Relaxed surfaces of HgTb4S2 (R-3m)

Miller indices refer to the conventional cell with roughly a = 3.9 Å, c = 39.4 Å. A slab's termination, or an adsorbate's site, needn't be the most stable one. Unless it was free, the lattice is the bulk crystal's, which may come from another functional.

A (0001) slab (1 Hg, 2 S and 4 Tb atoms, net moment 1.1 μB), relaxed in RPBE:
7
Lattice="3.8685 0 0 -1.9342 3.3502 0 0 0 26.521" pbc="T T F"
Tb 0 0 7.732
S 1.934 1.117 9.358
Tb 0 2.233 10.979
Hg 0 0 13.26
Tb 1.934 1.117 15.542
S 0 2.233 17.163
Tb 0 0 18.789

A (0001) slab with N added as an adsorbate (3 Hg, 1 N, 6 S and 12 Tb atoms, net moment 0.4 μB), relaxed in RPBE with the first 12 atoms held:
22
Lattice="0 6.7004 0 -5.8027 3.3502 0 0 0 26.521" pbc="T T F"
Tb 0 0 6.482
Tb -1.934 3.35 6.482
Tb -3.868 6.7 6.482
S -1.934 1.117 8.108
S -3.868 4.467 8.108
S 0 4.467 8.108
Tb -3.868 2.233 9.729
Tb 0 2.233 9.729
Tb -1.934 5.584 9.729
Hg 0 0 12.01
Hg -1.934 3.35 12.01
Hg -3.868 6.7 12.01
Tb -1.934 1.117 14.221
Tb -3.868 4.467 14.221
Tb 0 4.467 14.195
S -3.862 2.237 15.938
S 0 2.226 15.938
S -1.94 5.587 15.938
Tb -1.754 3.454 17.742
Tb 0 6.492 17.743
Tb -4.049 6.804 17.742
N 0 4.467 18.521
